Relaxed structures: BaAgF6

In BaAgF6, every F atom was replaced by Cl or Br. Each began in the structure of BaAgF6, and the atoms and the lattice relaxed within its symmetry.

BaAgCl6 (R-3m), unstable to distortion according to a learned potential, relaxed in r2SCAN (VASP):
{"group": "R-3m", "cell": {"a": 9.567, "c": 7.895}, "sites": [["Ag", "3a", 0, 0, 0], ["Ba", "3b", 0, 0, 0.5], ["Cl", "18h", 0.0961, 0.548, 0.8529]]}

BaAgBr6 (R-3m), unstable to distortion according to a learned potential, relaxed in r2SCAN (VASP):
{"group": "R-3m", "cell": {"a": 10.388, "c": 8.123}, "sites": [["Ag", "3a", 0, 0, 0], ["Ba", "3b", 0, 0, 0.5], ["Br", "18h", 0.0954, 0.5477, 0.8553]]}
